Relaxed structures: Pmmn Ag3Sn(100) on P-3m1 Pr2O2Se(01-11)

3 cells of Ag3Sn(100) on 3 of Pr2O2Se(01-11), with [01-1] along [1-213]; the film is strained by +4.8% and −2.5% in the plane and −0.9% along its normal. The learned potential PET-MAD placed the film on the substrate, for up to three pairs of terminations. DFT then relaxed up to 6 Å on each side of the interface, with the rest of the substrate held and the rest of the film rigid, and the same atoms of each slab alone.

The interface (45 Ag, 36 O, 36 Pr, 18 Se and 15 Sn atoms), relaxed in r2SCAN+rVV10:
150
Lattice="-2.0142 7.8944 0 -12.0852 0 0 0 0 43.2" pbc="T T F"
O -12.088 3.285 6.963
O -8.06 3.285 6.963
O -4.031 3.285 6.963
Pr -10.076 2.217 7.517
Pr -6.048 2.217 7.517
Pr -2.02 2.217 7.517
Se -10.073 7.686 7.472
Se -6.045 7.686 7.472
Se -2.017 7.686 7.472
Pr -12.087 5.369 7.905
Pr -8.059 5.369 7.905
Pr -4.031 5.369 7.905
O -10.072 4.346 8.69
O -6.043 4.346 8.69
O -2.015 4.346 8.69
O -10.073 1.701 9.878
O -6.044 1.701 9.878
O -2.016 1.701 9.878
Pr -12.089 0.624 10.645
Pr -8.06 0.624 10.645
Pr -4.032 0.624 10.645
Se -12.087 6.188 10.826
Se -8.059 6.188 10.826
Se -4.03 6.188 10.826
Pr -10.072 3.835 11.003
Pr -6.043 3.835 11.003
Pr -2.015 3.835 11.003
O -12.085 2.76 11.762
O -8.057 2.76 11.762
O -4.028 2.76 11.762
O -12.085 0.138 13.064
O -8.057 0.138 13.064
O -4.028 0.138 13.064
Pr -12.085 6.967 13.835
Pr -8.057 6.967 13.835
Pr -4.028 6.967 13.835
Se -10.071 4.625 13.978
Se -6.043 4.625 13.978
Se -2.014 4.625 13.978
Pr -12.085 2.283 14.12
Pr -8.057 2.283 14.12
Pr -4.028 2.283 14.12
O -10.071 1.218 14.892
O -6.043 1.218 14.892
O -2.014 1.218 14.892
O -12.085 6.491 16.193
O -8.057 6.491 16.193
O -4.028 6.491 16.193
Pr -10.071 5.426 16.965
Pr -6.043 5.426 16.965
Pr -2.014 5.426 16.965
Se -12.085 3.083 17.107
Se -8.057 3.083 17.107
Se -4.028 3.083 17.107
Pr -10.071 0.741 17.25
Pr -6.043 0.741 17.25
Pr -2.014 0.741 17.25
O -10.071 7.571 18.022
O -6.043 7.571 18.022
O -2.014 7.571 18.022
O -6.051 4.949 19.319
O -2.009 4.942 19.318
O -10.069 4.956 19.316
Pr -12.079 3.878 20.084
Pr -8.059 3.88 20.079
Pr -4.033 3.872 20.083
Se -10.064 1.531 20.262
Se -6.054 1.53 20.269
Se -2.012 1.542 20.255
Pr -10.074 7.102 20.381
Pr -6.034 7.1 20.392
Pr -2.021 7.086 20.385
O -12.072 6.043 21.133
O -4.033 6.024 21.124
O -8.066 6.053 21.13
O -12.046 3.371 22.399
O -8.081 3.372 22.393
O -4.054 3.353 22.391
Pr -10.063 2.348 23.216
Pr -6.059 2.378 23.234
Pr -2.017 2.38 23.213
Se -0.011 0.02 23.379
Pr -8.017 5.576 23.439
Se -4 0.011 23.493
Pr -12.121 5.546 23.455
Pr -4.042 5.522 23.466
Se -8.072 0.039 23.73
O -6.074 4.534 24.046
O -2.014 4.535 23.966
O -10.05 4.55 24.073
Sn -9.875 4.547 26.261
Ag -5.464 7.313 26.404
Sn -2.409 7.292 26.376
Ag -11.159 1.984 26.544
Ag -8.23 2.07 26.512
Ag -6.752 4.632 26.484
Ag -11.528 7.273 26.523
Sn -5.056 2.006 26.553
Ag -2.048 2.013 26.625
Ag -12.801 4.629 26.621
Ag -8.436 7.124 26.554
Ag -3.634 4.569 26.653
Ag -11.006 0.225 28.901
Ag -4.929 0.226 28.861
Ag -1.966 0.237 28.926
Sn -7.991 0.278 28.891
Ag -6.687 2.913 28.895
Ag -8.302 5.468 28.921
Sn -5.3 5.497 28.878
Ag -3.611 2.823 28.973
Sn -12.671 2.893 28.984
Ag -9.652 2.881 28.959
Ag -2.231 5.519 28.969
Ag -11.334 5.566 28.952
Ag -11.104 1.979 31.308
Ag -8.138 2.035 31.308
Sn -5.103 1.999 31.307
Ag -2.078 2.029 31.308
Sn -9.803 4.63 31.307
Ag -3.719 4.61 31.308
Ag -12.838 4.667 31.308
Ag -6.778 4.661 31.308
Ag -8.418 7.242 31.308
Ag -11.478 7.292 31.308
Ag -5.452 7.298 31.308
Sn -2.418 7.262 31.307
Ag -11.013 0.233 33.678
Sn -7.951 0.291 33.668
Ag -4.923 0.288 33.684
Ag -1.906 0.282 33.675
Sn -12.651 2.923 33.668
Ag -9.623 2.92 33.684
Ag -6.606 2.913 33.675
Ag -3.627 2.865 33.678
Ag -11.305 5.545 33.675
Ag -8.327 5.496 33.678
Sn -5.266 5.554 33.668
Ag -2.238 5.551 33.684
Ag -11.094 1.968 36.018
Ag -8.117 2.049 35.991
Ag -2.094 2.027 35.976
Ag -3.708 4.599 36.018
Ag -12.817 4.681 35.991
Ag -6.793 4.659 35.976
Ag -8.408 7.231 36.018
Ag -11.493 7.29 35.976
Ag -5.431 7.312 35.991
Sn -5.085 1.99 36.243
Sn -9.785 4.621 36.243
Sn -2.4 7.253 36.243

The strained slab of Pmmn Ag3Sn(100) alone (45 Ag and 15 Sn atoms), relaxed in r2SCAN+rVV10:
60
Lattice="-2.0142 7.8944 0 -12.0852 0 0 0 0 23.04" pbc="T T F"
Sn -5.086 1.952 6.633
Sn -9.785 4.585 6.634
Sn -2.403 7.215 6.633
Ag -11.097 1.92 6.759
Ag -8.129 1.996 6.796
Ag -2.099 1.98 6.801
Ag -3.706 4.545 6.762
Ag -12.824 4.625 6.795
Ag -6.799 4.609 6.804
Ag -11.505 7.244 6.803
Ag -8.41 7.179 6.76
Ag -5.444 7.261 6.797
Ag -11.018 0.202 9.133
Sn -7.991 0.227 9.13
Ag -4.94 0.242 9.127
Ag -1.936 0.229 9.149
Ag -3.628 2.827 9.134
Sn -12.689 2.858 9.131
Ag -9.635 2.874 9.127
Ag -6.632 2.858 9.148
Ag -11.332 5.49 9.148
Ag -8.329 5.46 9.134
Sn -5.302 5.49 9.131
Ag -2.248 5.507 9.126
Ag -11.111 1.941 11.522
Ag -8.144 1.998 11.522
Sn -5.11 1.961 11.521
Ag -2.085 1.991 11.522
Ag -12.844 4.629 11.522
Sn -9.81 4.593 11.521
Ag -6.785 4.623 11.522
Ag -3.725 4.572 11.522
Ag -8.425 7.204 11.522
Sn -2.424 7.224 11.521
Ag -11.484 7.254 11.522
Ag -5.459 7.261 11.522
Ag -11.02 0.195 13.892
Ag -1.912 0.244 13.888
Sn -7.958 0.254 13.881
Ag -4.93 0.251 13.897
Ag -3.634 2.827 13.892
Sn -12.658 2.885 13.881
Ag -9.63 2.882 13.897
Ag -6.612 2.876 13.888
Ag -11.312 5.507 13.888
Ag -8.334 5.458 13.892
Sn -5.272 5.517 13.881
Ag -2.244 5.513 13.897
Ag -11.1 1.93 16.232
Ag -8.124 2.011 16.204
Ag -2.1 1.99 16.19
Ag -12.823 4.643 16.204
Ag -6.8 4.621 16.19
Ag -3.715 4.561 16.232
Ag -8.415 7.193 16.232
Ag -11.5 7.253 16.19
Ag -5.438 7.274 16.204
Sn -5.092 1.952 16.457
Sn -9.792 4.583 16.457
Sn -2.406 7.215 16.457
